Relaxed point defects in GaAs3In2Mg3Se3 (Pmm2)

Each is one defect in a periodic cell, named by the atoms that it adds and removes. Nearby atoms may have rearranged, and its site needn't be the most stable one. Unless it was free, the lattice is the bulk crystal's, which may come from another functional.

Mg in place of one As atom (As11Ga4In8Mg13Se12, charge +4, atomic moments summing to 0.4 μB), relaxed in r2SCAN:
48
Lattice="-8.4168 0 5.9491 8.4168 0 5.9491 0 12.6952 0" pbc="T T T"
Mg -0.134 8.354 0.338
Mg -0.042 4.242 0.383
Se 2.101 8.497 1.738
Se -2.134 4.331 1.83
Se 2.105 4.306 1.804
Se -2.168 8.401 1.867
In -2.026 10.674 3.148
In -2.134 2.097 3.185
Mg -2.104 6.338 3.436
Mg 2.105 6.377 3.351
In 2.103 10.687 3.45
In 2.108 2.43 3.589
As -4.228 2.127 4.793
As -0.093 2.099 4.804
As 4.305 2.1 4.807
Se -4.214 6.304 4.841
Se 0.032 6.358 4.807
Se 4.177 6.358 4.807
As -4.218 10.595 4.805
As -0.06 10.603 4.836
As 4.266 10.599 4.836
Ga 7.887 0.047 5.78
Ga -3.674 0.054 5.783
Ga 0.057 0.014 6.046
Ga 4.148 0.012 6.046
Mg -4.166 4.239 6.33
Mg 0.021 4.275 6.301
Mg 4.186 4.277 6.302
Mg -4.082 8.352 6.284
Mg 0.039 8.414 6.302
Mg 4.163 8.413 6.303
Mg -6.314 10.805 6.4
As 2.104 0.039 7.411
As -1.964 0.026 7.494
As 6.17 0.036 7.492
Se -2.075 4.319 7.78
Se 2.103 4.256 7.799
Se -2.049 8.392 7.811
Se 2.101 8.416 7.823
In -2.07 2.087 9.138
In -2.185 10.662 9.096
In 2.107 10.733 9.061
In 2.106 1.98 9.163
Mg 2.103 6.32 9.35
Mg -2.105 6.33 9.384
As 0.025 2.128 10.747
As 0.009 10.591 10.747
Se 0.004 6.306 10.792

Mg in place of one As atom (As11Ga4In8Mg13Se12, charge -2, atomic moments summing to 0.5 μB), loosely relaxed in r2SCAN:
48
Lattice="-8.4168 0 5.9491 8.4168 0 5.9491 0 12.6952 0" pbc="T T T"
Mg 0.051 4.301 0.35
Mg -0.042 8.501 0.279
Ga 0.089 0.315 0.418
As -2.152 0.06 1.545
Se 2.113 4.25 1.826
Se -2.126 4.26 1.76
Se 2.096 8.46 1.761
Se -2.077 8.408 1.866
In 2.108 1.13 2.382
In -2.026 1.991 3.336
Mg -2.076 6.291 3.328
Mg 2.109 6.323 3.28
In -2.06 10.767 3.286
In 2.106 10.976 3.463
As 0.255 1.978 4.595
As 3.951 1.985 4.605
As -4.172 2.207 4.777
Se 0.019 6.31 4.812
Se 4.194 6.31 4.816
Se -4.197 6.39 4.769
As -0.048 10.56 4.943
As 4.254 10.562 4.94
As -4.218 10.754 4.875
Ga -0.009 0.051 6.088
Ga 4.213 0.052 6.091
Mg 0.037 4.067 6.158
Mg 4.182 4.069 6.167
Mg -4.179 8.494 6.228
Mg -4.251 4.302 6.293
Mg -0.034 8.402 6.332
Mg 4.235 8.404 6.33
Ga -4.286 0.305 6.358
Mg -6.318 11.136 6.637
As 2.101 0.034 7.472
As -2.059 0.077 7.498
Se -2.075 4.271 7.701
Se 2.106 4.264 7.732
Se -2.142 8.413 7.812
Se 2.1 8.428 7.805
In 2.101 1.997 9.244
In -2.145 10.777 9.236
In 2.101 10.769 9.209
In -2.187 2.013 9.29
Mg -2.132 6.298 9.275
Mg 2.101 6.319 9.278
As -0.04 2.209 10.729
Se -0.015 6.393 10.723
As 0.008 10.76 10.825

Ga in place of one Se atom (As12Ga5In8Mg12Se11, charge +1), relaxed in r2SCAN:
48
Lattice="-8.4168 0 5.9491 8.4168 0 5.9491 0 12.6952 0" pbc="T T T"
Ga -0.001 12.624 0.098
Mg -0.093 8.509 0.33
Mg 0.112 3.844 0.586
Se -2.105 4.239 1.839
Se 2.111 8.562 1.786
Se -2.119 8.387 1.892
In 2.067 2.369 2.759
In -2.099 10.773 3.204
In -2.08 1.937 3.283
In 2.093 10.949 3.312
Mg -2.116 6.286 3.371
Mg 2.127 6.851 3.692
As 4.042 2.098 4.636
As 0.115 2.091 4.652
As -4.193 10.563 4.738
As -4.232 2.003 4.76
As -0.02 10.604 4.784
As 4.216 10.596 4.769
Se -0.032 6.335 4.851
Se 4.268 6.34 4.877
Se -4.284 6.211 4.971
Ga 0.023 0.037 6.01
Ga 4.167 0.034 5.993
Ga -4.231 12.62 6.06
Mg 0.006 4.126 6.245
Mg 4.21 4.116 6.245
Mg -4.098 8.513 6.277
Mg -0.028 8.493 6.312
Mg 4.238 8.504 6.324
Mg -4.244 3.904 6.459
Ga -6.282 6.015 6.816
As -6.327 0.014 7.399
As -2.1 0.021 7.393
As 6.284 0.027 7.386
As 2.101 12.676 7.415
Se -2.091 4.247 7.799
Se 2.107 4.238 7.758
Se -2.08 8.369 7.846
Se 2.1 8.384 7.774
In -2.113 10.76 9.149
In -2.165 1.934 9.235
In 2.088 1.936 9.165
In 2.1 10.716 9.177
Mg 2.11 6.296 9.261
Mg -2.061 6.282 9.353
As -0.012 2.007 10.702
As -0.022 10.558 10.69
Se 0.121 6.19 10.961

Ga in place of one Se atom (As12Ga5In8Mg12Se11, charge +3), relaxed in r2SCAN:
48
Lattice="-8.4168 0 5.9491 8.4168 0 5.9491 0 12.6952 0" pbc="T T T"
Ga -0.062 12.626 0.145
Mg -0.035 8.507 0.371
As 2.103 12.665 1.492
Se 2.104 8.458 1.804
Se -2.162 4.315 1.911
Se -2.108 8.479 1.851
In -2.054 1.98 3.203
In -2.111 10.74 3.262
In 2.109 10.683 3.308
In 2.104 1.771 3.429
Mg -2.12 6.458 3.383
Mg 2.103 6.834 3.697
As -4.252 2.036 4.798
As -0.034 2.162 4.829
As 4.238 2.157 4.831
As -4.211 10.598 4.786
As -0.012 10.642 4.793
As 4.23 10.635 4.787
Se -4.22 6.396 4.858
Se -0.043 6.389 4.871
Se 4.248 6.386 4.87
Mg 7.978 4.248 6.037
Mg -3.761 4.254 6.033
Ga 0.013 0.022 6.063
Ga 4.189 0.012 6.058
Ga -4.152 12.622 6.103
Mg 0.054 4.295 6.339
Mg 4.158 4.293 6.337
Mg -4.177 8.509 6.316
Mg -0.016 8.538 6.335
Mg 4.22 8.534 6.335
Ga -6.304 2.624 6.514
As 2.105 12.683 7.424
As -2.069 0.011 7.459
As 6.272 0.004 7.452
Se 2.107 4.326 7.842
Se -2.106 8.476 7.797
Se 2.101 8.453 7.789
Se -2.043 4.32 7.857
In 2.103 1.99 9.075
In -2.154 1.987 9.157
In -2.086 10.738 9.209
In 2.106 10.731 9.202
Mg 2.101 6.413 9.348
Mg -2.089 6.459 9.333
As 0.042 2.038 10.743
As 0.008 10.595 10.739
Se 0.008 6.395 10.812

Ga in place of one Se atom (As12Ga5In8Mg12Se11, charge +5), relaxed in r2SCAN:
48
Lattice="-8.4168 0 5.9491 8.4168 0 5.9491 0 12.6952 0" pbc="T T T"
Ga -0.135 12.558 0.168
Mg -0.049 8.499 0.415
As 2.104 0.049 1.544
As -2.178 12.691 1.551
Se 2.104 8.522 1.817
Se -2.156 4.357 1.903
Se -2.128 8.499 1.857
In -1.903 2.04 3.094
In -2.137 10.712 3.282
Mg -2.114 6.505 3.403
In 2.109 10.589 3.445
In 2.102 1.736 3.61
Mg 2.109 6.842 3.677
As -4.238 2.045 4.798
As -4.23 10.591 4.802
As 4.271 10.648 4.811
As -0.053 10.656 4.814
As -0.071 2.194 4.906
As 4.27 2.191 4.909
Se -4.212 6.426 4.869
Se -0.029 6.403 4.858
Se 4.248 6.414 4.859
Mg 7.853 4.271 5.92
Ga -6.318 1.985 6.031
Mg -3.668 4.305 5.985
Ga 0 0.021 6.074
Ga 4.203 0.011 6.07
Ga -4.075 12.578 6.12
Mg -4.172 8.516 6.343
Mg -0.001 8.525 6.339
Mg 0.064 4.37 6.371
Mg 4.141 4.376 6.363
Mg 4.203 8.528 6.352
As 2.105 12.645 7.396
As -2.035 12.694 7.501
Se -2.091 8.506 7.784
Se 2.096 8.47 7.803
Se -2.04 4.367 7.881
Se 2.107 4.379 7.869
In 2.128 2.011 8.921
In -2.306 2.035 9.054
In -2.066 10.709 9.224
In 2.101 10.723 9.205
Mg -2.083 6.536 9.354
Mg 2.105 6.462 9.392
As 0.042 2.002 10.712
Se 0.009 6.424 10.824
As 0.019 10.565 10.756

Ga in place of one Se atom (As12Ga5In8Mg12Se11, charge -1), relaxed in r2SCAN:
48
Lattice="-8.4168 0 5.9491 8.4168 0 5.9491 0 12.6952 0" pbc="T T T"
Ga -0.005 0.007 0.16
Mg 0.011 8.472 0.334
As 2.103 12.587 1.497
As -2.109 0.039 1.552
Ga 1.647 4.247 1.726
Se 2.149 8.505 1.768
Se -2.377 4.253 1.872
Se -2.066 8.411 1.867
In 2.154 2.056 2.983
Mg 2.42 6.374 3.108
In -2.046 10.737 3.253
In 2.134 10.72 3.287
In -2.129 2.007 3.364
Mg -2.054 6.31 3.376
As 0.092 2.025 4.734
As 4.147 2.017 4.745
Se 0.186 6.246 4.652
As -4.186 10.635 4.737
Se 4.299 6.348 4.843
As 0.037 10.568 4.827
As 4.249 10.573 4.811
As -4.258 2.196 4.946
Se -4.157 6.332 4.866
Ga -4.244 0 6.069
Ga 0.021 12.691 6.08
Ga 4.234 12.684 6.083
Mg 0.033 4.159 6.193
Mg 4.065 4.155 6.205
Mg 8.005 4.273 6.188
Mg 0.082 8.354 6.2
Mg -4.186 8.515 6.216
Mg 4.252 8.458 6.317
Mg -4.24 4.384 6.643
As -2.112 12.677 7.421
As 2.126 0.012 7.475
Se -2.063 8.417 7.683
Se -1.981 4.254 7.807
Se 2.051 4.268 7.79
Se 2.13 8.388 7.79
In -2.12 1.915 9.214
In 2.12 1.992 9.248
Mg -2.076 6.383 9.243
In -2.092 10.704 9.16
In 2.091 10.721 9.198
Mg 2.15 6.314 9.352
As -0.023 2.082 10.75
Se -0.022 6.407 10.712
As -0.02 10.614 10.745

Ga in place of one Se atom (As12Ga5In8Mg12Se11, charge -3), loosely relaxed in r2SCAN:
48
Lattice="-8.4168 0 5.9491 8.4168 0 5.9491 0 12.6952 0" pbc="T T T"
Ga 0.058 12.659 0.14
Mg -0.031 4.217 0.286
Mg 0.056 8.37 0.33
As 2.102 0.153 1.549
As -2.077 12.648 1.498
Se -2.146 4.2 1.819
Se -2.047 8.432 1.83
Se 2.095 8.401 1.909
In 2.134 2.684 2.842
In 2.104 10.791 3.158
In -1.993 1.916 3.269
Mg -1.968 6.303 3.28
In -2.078 10.719 3.304
Mg 2.092 6.24 3.511
As 0.153 2.05 4.726
As 4.083 2.042 4.734
Se -4.096 6.362 4.673
As -4.13 2.02 4.753
As -4.219 10.538 4.816
As 0.046 10.591 4.823
As 4.167 10.586 4.818
Se 4.229 6.341 4.968
Se -0.042 6.353 4.97
Ga 0.01 0.02 6.061
Ga 4.206 0.009 6.069
Ga -4.263 12.653 6.095
Mg -4.175 4.186 6.233
Mg 0.007 4.11 6.272
Mg 4.2 4.107 6.281
Mg -4.284 8.355 6.279
Mg 4.229 8.481 6.342
Mg -0.035 8.489 6.352
Ga -6.306 4.827 7.395
As -2.118 12.653 7.446
As 2.106 12.672 7.478
Se -2.058 4.196 7.765
Se 2.102 4.215 7.797
Se -2.186 8.43 7.779
Se 2.101 8.377 7.812
In -2.183 1.919 9.225
Mg -2.271 6.297 9.22
In -2.126 10.72 9.246
In 2.109 10.696 9.209
In 2.114 1.939 9.261
Mg 2.093 6.257 9.37
Se -0.139 6.372 10.62
As -0.052 2.037 10.718
As 0.015 10.547 10.759

Ga in place of one Se atom (As12Ga5In8Mg12Se11, charge +2, atomic moments summing to 0.6 μB), loosely relaxed in r2SCAN:
48
Lattice="-8.4168 0 5.9491 8.4168 0 5.9491 0 12.6952 0" pbc="T T T"
Ga -0.026 12.614 0.125
Mg -0.017 8.503 0.376
Se 2.105 8.534 1.838
Se -2.126 4.302 1.915
Se -2.106 8.46 1.852
In -2.019 1.95 3.222
In 2.09 2.204 3.337
In -2.103 10.744 3.256
In 2.111 10.831 3.321
Mg -2.122 6.432 3.392
Mg 2.105 6.82 3.666
As -4.21 2.018 4.751
As -4.208 10.578 4.773
As -0.009 10.632 4.798
As 4.225 10.633 4.802
As -0.025 2.128 4.87
As 4.22 2.134 4.852
Se -4.226 6.378 4.871
Se -0.033 6.368 4.869
Se 4.243 6.37 4.871
Ga 0.004 0.005 6.078
Ga 4.2 0.013 6.074
Mg -3.833 4.212 6.062
Mg 8.057 4.21 6.079
Ga -4.19 12.619 6.075
Mg 0.02 4.258 6.345
Mg 4.195 4.255 6.343
Mg -4.192 8.504 6.323
Mg -0.014 8.518 6.326
Mg 4.218 8.519 6.327
Ga -6.312 2.622 6.519
As -6.315 0.081 7.427
As -2.102 12.688 7.442
As 2.105 12.68 7.432
As 6.304 12.689 7.437
Se 2.108 4.311 7.824
Se 2.102 8.43 7.788
Se -2.107 8.455 7.801
Se -2.079 4.304 7.859
In 2.103 1.98 9.102
In -2.187 1.954 9.172
In -2.099 10.74 9.207
In 2.11 10.724 9.192
Mg -2.086 6.429 9.343
Mg 2.102 6.383 9.345
As 0.001 2.018 10.706
As 0.008 10.574 10.722
Se 0.016 6.374 10.826

Ga in place of one Se atom (As12Ga5In8Mg12Se11, charge +4, atomic moments summing to 0.5 μB), relaxed in r2SCAN:
48
Lattice="-8.4168 0 5.9491 8.4168 0 5.9491 0 12.6952 0" pbc="T T T"
Ga -0.087 12.601 0.16
Mg -0.042 8.5 0.392
As -2.161 0.003 1.527
As 2.106 0.005 1.495
Se 2.103 8.49 1.813
Se -2.148 4.329 1.902
Se -2.117 8.49 1.859
In -1.995 2.012 3.165
In -2.122 10.728 3.272
Mg -2.117 6.473 3.392
In 2.109 10.656 3.355
In 2.106 1.748 3.504
Mg 2.106 6.846 3.703
As -4.253 2.018 4.781
As -4.218 10.59 4.797
As -0.028 10.65 4.799
As 4.248 10.647 4.793
As -0.044 2.177 4.858
As 4.25 2.174 4.863
Se -4.218 6.404 4.86
Se -0.039 6.398 4.872
Se 4.25 6.403 4.875
Mg -3.756 4.264 6.013
Mg 7.962 4.254 6.001
Ga 0.009 0.022 6.064
Ga 4.195 0.014 6.062
Ga -4.124 12.605 6.105
Ga -6.318 2.375 6.316
Mg -4.173 8.504 6.333
Mg -0.013 8.536 6.338
Mg 4.217 8.54 6.343
Mg 0.052 4.329 6.354
Mg 4.155 4.331 6.353
As 2.104 12.661 7.413
As -2.053 0.011 7.472
Se -2.098 8.491 7.799
Se 2.1 8.465 7.795
Se -2.057 4.338 7.856
Se 2.105 4.34 7.854
In 2.113 1.988 9.01
In -2.213 2.017 9.117
In -2.077 10.729 9.212
In 2.105 10.724 9.205
Mg -2.091 6.484 9.343
Mg 2.103 6.433 9.362
As 0.048 2.004 10.717
As 0.01 10.585 10.75
Se 0.009 6.404 10.813

Ga in place of one Se atom (As12Ga5In8Mg12Se11, charge -2, atomic moments summing to 0.4 μB), relaxed in r2SCAN:
48
Lattice="-8.4168 0 5.9491 8.4168 0 5.9491 0 12.6952 0" pbc="T T T"
Ga 0.036 12.658 0.126
Mg 0.167 4.175 0.162
Mg 0.062 8.392 0.328
As 2.092 0.104 1.535
As -2.082 12.653 1.495
Se -1.986 4.212 1.775
Ga 2.112 4.668 1.77
Se -2.027 8.429 1.845
Se 2.109 8.437 1.901
In 2.086 2.419 3.05
In -2.015 1.941 3.239
In 2.102 10.791 3.182
Mg -1.977 6.292 3.295
In -2.082 10.722 3.29
Mg 2.138 6.399 3.596
As -4.173 2.017 4.71
Se -4.134 6.368 4.671
As 4.126 2.049 4.786
As 0.061 2.052 4.798
As -4.222 10.554 4.799
As 0.032 10.597 4.806
As 4.178 10.594 4.801
Se -0.045 6.364 4.975
Se 4.291 6.365 4.998
Mg -4.353 4.196 6.106
Ga -4.27 12.66 6.074
Ga -0.022 12.69 6.072
Ga 4.216 12.688 6.07
Mg -0.056 4.15 6.313
Mg 4.271 4.139 6.313
Mg -4.267 8.388 6.273
Mg -0.052 8.506 6.341
Mg 4.264 8.515 6.351
As -2.146 12.651 7.439
As 2.098 12.654 7.437
Se -2.217 4.221 7.724
Se 2.106 4.219 7.767
Se -2.178 8.42 7.788
Se 2.103 8.417 7.767
In -2.209 1.941 9.182
In 2.096 1.915 9.19
In -2.125 10.715 9.23
In 2.102 10.708 9.199
Mg -2.21 6.293 9.252
Mg 2.109 6.31 9.279
Se -0.055 6.364 10.634
As -0.054 2.01 10.657
As 0.008 10.552 10.748

Ga in place of one Mg atom (As12Ga5In8Mg11Se12, charge -1), relaxed in r2SCAN:
48
Lattice="-8.4168 0 5.9491 8.4168 0 5.9491 0 12.6952 0" pbc="T T T"
Ga 0.009 0.044 0.073
Mg -0.005 8.472 0.294
Ga -0.017 4.351 0.521
As -2.087 12.679 1.486
As 2.095 12.676 1.493
Se -2.085 8.409 1.84
Se 2.077 8.407 1.837
Se -2.419 4.254 2.017
Se 2.396 4.252 1.985
In -2.147 1.946 3.248
In 2.161 1.954 3.244
In -2.093 10.719 3.238
In 2.092 10.71 3.239
Mg -2.161 6.349 3.407
Mg 2.16 6.341 3.396
As 0.007 2.066 4.735
As -4.226 10.586 4.746
As 4.226 10.599 4.748
As -4.232 2.05 4.796
As 4.243 2.061 4.792
Se 0.001 6.339 4.799
As -0.001 10.59 4.794
Se -4.256 6.358 4.86
Se 4.253 6.365 4.858
Ga 0.002 0.003 6.048
Ga -4.238 12.658 6.054
Ga 4.235 12.673 6.057
Mg 0 4.193 6.229
Mg -4.132 4.194 6.267
Mg 4.137 4.202 6.268
Mg -0.004 8.447 6.272
Mg -4.261 8.487 6.269
Mg 4.257 8.498 6.267
As 2.114 0.002 7.415
As -2.115 12.692 7.406
Se -2.138 8.432 7.723
Se 2.131 8.438 7.716
Se -2.043 4.263 7.755
Se 2.046 4.262 7.752
In -2.068 1.955 9.18
In 2.08 1.962 9.189
In -2.087 10.727 9.153
In 2.084 10.724 9.156
Mg -2.111 6.357 9.262
Mg 2.116 6.36 9.254
Se 0.005 6.5 10.61
As 0.003 2.164 10.746
As -0.003 10.623 10.727

Ga in place of one In atom (As12Ga5In7Mg12Se12, charge -2), loosely relaxed in r2SCAN:
48
Lattice="-8.4168 0 5.9491 8.4168 0 5.9491 0 12.6952 0" pbc="T T T"
Ga 0.023 0.015 0.185
Mg 0.025 4.227 0.33
Mg 0.011 8.464 0.303
As -2.099 0.026 1.518
As 2.101 0.112 1.599
Se -2.107 4.274 1.791
Se 2.124 4.286 1.806
Se 2.092 8.325 1.791
Se -2.087 8.384 1.804
Ga 2.087 2.052 3.17
In -2.122 10.718 3.249
In 2.116 10.703 3.197
In -2.02 1.98 3.273
Mg -2.079 6.328 3.326
Mg 2.105 6.312 3.345
As 0.153 2.075 4.739
As 4.067 2.064 4.697
As -4.179 2.081 4.78
Se 0.003 6.329 4.823
Se 4.212 6.335 4.819
Se -4.191 6.352 4.781
As -4.224 10.621 4.829
As 0.013 10.615 4.785
As 4.169 10.606 4.847
Ga 0.019 0.012 6.086
Ga 4.206 0.032 6.085
Ga -4.231 0.018 6.15
Mg -4.215 4.225 6.249
Mg 4.207 4.162 6.232
Mg 0.016 4.174 6.26
Mg -4.224 8.465 6.279
Mg -0.008 8.484 6.261
Mg 4.206 8.465 6.295
As -2.101 12.692 7.468
As 2.119 12.694 7.46
Se -2.105 4.272 7.736
Se 2.122 4.285 7.757
Se -2.108 8.387 7.756
Se 2.087 8.398 7.771
In -2.146 1.969 9.207
In 2.108 1.974 9.202
In -2.154 10.711 9.219
In 2.106 10.721 9.208
Mg -2.119 6.326 9.273
Mg 2.105 6.338 9.293
As -0.013 2.094 10.743
Se -0.011 6.334 10.731
As -0.006 10.624 10.75

In in place of one Se atom (As12Ga4In9Mg12Se11, charge +1), loosely relaxed in r2SCAN:
48
Lattice="-8.4168 0 5.9491 8.4168 0 5.9491 0 12.6952 0" pbc="T T T"
Mg 0.06 8.393 0.294
Mg 0.122 3.934 0.529
Se -2.113 4.224 1.791
Se -1.992 8.415 1.832
Se 2.131 8.438 1.85
In 3.017 5.516 2.238
In 1.852 2.434 2.792
In 2.018 10.932 3.125
In -2.134 1.899 3.182
In -2.135 10.748 3.195
Mg -2 6.319 3.287
Mg 2.087 7.998 4.408
As 3.969 2.081 4.564
As -4.268 1.997 4.704
As -0.022 2.028 4.695
Se -4.156 6.359 4.701
As -4.252 10.538 4.719
As -0.021 10.518 4.749
As 4.076 10.524 4.733
Se 0.091 6.361 4.78
Se 4.175 6.361 4.854
Mg -3.796 4.162 5.938
Ga 4.072 0.009 5.952
Ga -4.27 12.622 6.023
Ga 8.368 12.603 5.977
Ga -0.036 12.659 6.016
Mg 4.195 4.088 6.221
Mg 0.067 4.159 6.2
Mg -4.203 8.441 6.246
Mg -0.257 8.413 6.35
Mg 4.358 8.508 6.407
As -6.39 0.101 7.34
As 6.228 12.662 7.319
As -2.161 12.63 7.392
As 2.04 12.671 7.398
Se 2.048 8.359 7.618
Se 2.117 4.214 7.738
Se -2.039 4.258 7.782
Se -2.227 8.296 7.886
In 2.016 1.939 9.149
In 2.054 10.685 9.115
In -2.22 1.907 9.169
Mg 2.104 6.285 9.237
In -2.183 10.679 9.174
Mg -1.994 6.253 9.461
As -0.083 2.011 10.68
As -0.043 10.497 10.668
Se 0.143 6.149 10.915

In in place of one Se atom (As12Ga4In9Mg12Se11, charge +3), relaxed in r2SCAN:
48
Lattice="-8.4168 0 5.9491 8.4168 0 5.9491 0 12.6952 0" pbc="T T T"
Ga -0.043 12.624 0.157
Mg -0.03 8.518 0.37
As -2.123 12.683 1.514
As 2.11 12.662 1.517
Se 2.104 8.447 1.806
Se -2.107 8.485 1.84
Se -2.186 4.314 1.913
In -2.046 1.972 3.195
In -2.104 10.729 3.279
In 2.115 10.673 3.31
Mg -2.109 6.469 3.361
In 2.113 1.732 3.506
Mg 2.103 6.781 3.664
As -4.223 2.039 4.788
As -0.045 2.144 4.848
Se -4.207 6.419 4.84
As -4.218 10.611 4.785
As -0.002 10.623 4.802
As 4.233 10.62 4.799
As 4.262 2.139 4.861
Se -0.04 6.364 4.862
Se 4.245 6.361 4.862
Mg 7.783 4.262 5.905
Mg -3.636 4.28 5.96
Ga 0.009 0.001 6.074
Ga -4.162 12.634 6.106
Ga 4.211 12.688 6.082
Mg 0.066 4.28 6.346
Mg -4.187 8.526 6.309
Mg -0.006 8.513 6.327
Mg 4.217 8.511 6.328
Mg 4.127 4.28 6.353
In -6.33 2.873 6.626
As 2.11 12.684 7.425
As -2.075 12.69 7.459
Se 2.104 8.442 7.788
Se -2.108 8.492 7.776
Se -2.024 4.327 7.869
Se 2.096 4.32 7.862
In -2.163 1.977 9.142
In 2.116 1.978 9.091
In -2.085 10.734 9.221
In 2.109 10.727 9.189
Mg -2.102 6.49 9.309
Mg 2.099 6.412 9.352
As 0.027 2.025 10.728
As 0.02 10.6 10.738
Se -0.01 6.417 10.793

In in place of one Se atom (As12Ga4In9Mg12Se11, charge +5), relaxed in r2SCAN:
48
Lattice="-8.4168 0 5.9491 8.4168 0 5.9491 0 12.6952 0" pbc="T T T"
Ga -0.074 12.567 0.182
Mg -0.048 8.483 0.41
As 2.122 0.002 1.532
As -2.143 0 1.558
Se 2.094 8.515 1.825
Se -2.155 4.351 1.888
Se -2.127 8.508 1.854
In -1.915 2.051 3.124
In -2.126 10.718 3.287
Mg -2.109 6.506 3.381
In 2.111 10.629 3.417
In 2.126 1.74 3.605
Mg 2.094 6.835 3.687
As -4.211 1.997 4.738
Se -4.214 6.426 4.843
As -4.227 10.593 4.809
As -0.044 10.636 4.823
As 4.271 10.636 4.815
As -0.043 2.173 4.893
As 4.282 2.175 4.91
Se -0.045 6.383 4.866
Se 4.237 6.393 4.867
Mg 7.745 4.254 5.829
Mg -3.601 4.301 5.915
Ga -0.001 0.005 6.078
Ga -4.108 12.598 6.117
Ga 4.235 12.691 6.082
In -6.316 2.434 6.313
Mg -4.192 8.504 6.341
Mg -0.017 8.508 6.343
Mg 0.07 4.341 6.373
Mg 4.12 4.354 6.379
Mg 4.202 8.519 6.351
As 2.116 12.632 7.39
As -2.046 0.006 7.49
Se -2.11 8.517 7.781
Se 2.088 8.454 7.802
Se 2.095 4.34 7.885
Se -2.048 4.364 7.865
In 2.134 1.97 8.966
In -2.273 2.039 9.075
In -2.069 10.722 9.219
In 2.106 10.709 9.193
Mg -2.111 6.542 9.334
Mg 2.091 6.438 9.378
As 0.033 1.947 10.665
Se -0.013 6.416 10.801
As 0.019 10.565 10.759

In in place of one Se atom (As12Ga4In9Mg12Se11, charge -1, atomic moments summing to 0.8 μB), loosely relaxed in r2SCAN:
48
Lattice="-8.4168 0 5.9491 8.4168 0 5.9491 0 12.6952 0" pbc="T T T"
Mg -0.196 4.283 0.147
Ga 0.034 12.685 0.124
Mg 0.016 8.481 0.299
As -2.071 12.682 1.49
In 2.094 4.59 1.707
Se -2.154 4.253 1.817
Se -2.057 8.458 1.815
Se 2.092 8.539 1.823
In 2.138 2.171 3.032
In -2.021 1.943 3.249
In 2.118 10.811 3.24
Mg -2.045 6.361 3.288
In -2.059 10.742 3.264
Mg 2.074 6.639 3.523
As -4.163 2.052 4.745
Se -4.165 6.409 4.703
As 4.157 2.048 4.775
As 0.089 2.056 4.76
As -4.194 10.599 4.76
As 0.034 10.609 4.812
As 4.204 10.607 4.805
Se -0.059 6.38 4.909
Se 4.216 6.377 4.903
Ga 0.005 0.016 6.069
Ga 4.229 0.006 6.077
Mg -4.025 4.246 6.104
Ga -4.218 12.674 6.066
Mg -4.254 8.467 6.243
Mg 0.022 4.167 6.256
Mg 4.174 4.168 6.258
Mg -0.049 8.508 6.331
Mg 4.232 8.507 6.326
As -6.298 0.006 7.436
As 2.116 0.012 7.445
As -2.112 12.69 7.436
Se -2.066 4.251 7.769
Se 2.098 4.265 7.78
Se 2.094 8.435 7.77
Se -2.182 8.463 7.759
In -2.15 1.945 9.209
In 2.117 1.974 9.203
Mg -2.222 6.366 9.229
In -2.118 10.746 9.206
In 2.116 10.744 9.182
Mg 2.082 6.342 9.293
Se -0.093 6.435 10.639
As -0.012 2.067 10.709
As 0.01 10.613 10.714

In in place of one Se atom (As12Ga4In9Mg12Se11, charge -3), loosely relaxed in r2SCAN:
48
Lattice="-8.4168 0 5.9491 8.4168 0 5.9491 0 12.6952 0" pbc="T T T"
Ga 0.059 12.654 0.143
Mg -0.142 4.253 0.17
Mg 0.06 8.355 0.319
As 2.103 0.158 1.548
As -2.069 12.628 1.5
Se -2.153 4.185 1.819
Se -2.023 8.447 1.826
Se 2.095 8.417 1.91
In 2.143 2.608 2.912
Mg -1.898 6.306 3.238
In 2.105 10.801 3.152
In -1.981 1.897 3.255
In -2.069 10.714 3.325
Mg 2.083 6.339 3.607
Se -4.05 6.393 4.603
As -4.113 2 4.741
As 0.14 2.045 4.746
As 4.109 2.036 4.758
As -4.224 10.533 4.818
As 0.059 10.588 4.834
As 4.16 10.583 4.826
Se 4.232 6.347 5.017
Se -0.058 6.362 5.021
Ga 0.015 0.009 6.072
Mg -4.075 4.212 6.126
Ga -4.259 12.644 6.099
Ga 4.21 12.691 6.077
Mg 0.02 4.105 6.291
Mg 4.187 4.101 6.304
Mg -4.292 8.338 6.265
Mg -0.046 8.507 6.388
Mg 4.236 8.496 6.374
In -6.312 4.886 7.362
As -2.119 12.633 7.449
As 2.111 12.668 7.481
Se -2.05 4.176 7.763
Se 2.1 4.203 7.818
Se -2.216 8.443 7.774
Se 2.101 8.373 7.825
In -2.181 1.899 9.212
Mg -2.36 6.294 9.171
In 2.109 10.693 9.209
In 2.118 1.927 9.269
In -2.128 10.71 9.263
Mg 2.087 6.242 9.393
Se -0.2 6.411 10.546
As -0.058 2.022 10.708
As 0.022 10.544 10.763

In in place of one Se atom (As12Ga4In9Mg12Se11, charge +2, atomic moments summing to 0.5 μB), loosely relaxed in r2SCAN:
48
Lattice="-8.4168 0 5.9491 8.4168 0 5.9491 0 12.6952 0" pbc="T T T"
Ga -0.039 12.627 0.039
Mg 0.058 8.444 0.318
Se -2.111 4.243 1.812
Se -1.98 8.382 1.867
Se 2.126 8.407 1.867
In 2.284 5.37 2.653
In 2.061 2.158 3.13
In 2.084 10.93 3.052
In -2.104 1.892 3.174
In -2.09 10.708 3.233
Mg -2.031 6.308 3.354
Mg 2.145 8.183 4.465
As -4.225 2.029 4.705
As -0.026 2.02 4.735
As 4.181 2.029 4.711
Se 0.188 6.307 4.703
As -4.233 10.545 4.722
As 0.069 10.5 4.719
As 4.118 10.501 4.708
Se -4.201 6.347 4.757
Se 4.125 6.343 4.785
Mg 8.124 4.12 6.018
Mg -3.973 4.182 6.048
Ga -4.22 12.641 5.988
Ga 0.021 12.616 6.02
Ga 4.149 12.625 6.008
Mg 0.012 4.156 6.234
Mg 4.185 4.141 6.251
Mg -0.197 8.409 6.324
Mg -4.237 8.453 6.251
Mg 4.421 8.47 6.381
As -6.338 0.148 7.312
As -2.123 12.608 7.363
As 6.283 12.623 7.366
As 2.091 12.657 7.393
Se 2.099 8.372 7.578
Se 2.094 4.218 7.727
Se -2.113 4.26 7.76
Se -2.196 8.353 7.798
In -2.154 1.888 9.098
In 2.092 1.935 9.12
In 2.09 10.684 9.108
Mg 2.123 6.308 9.198
In -2.132 10.681 9.166
Mg -2.106 6.315 9.331
As -0.031 1.989 10.621
Se 0.055 6.315 10.749
As -0.002 10.528 10.675
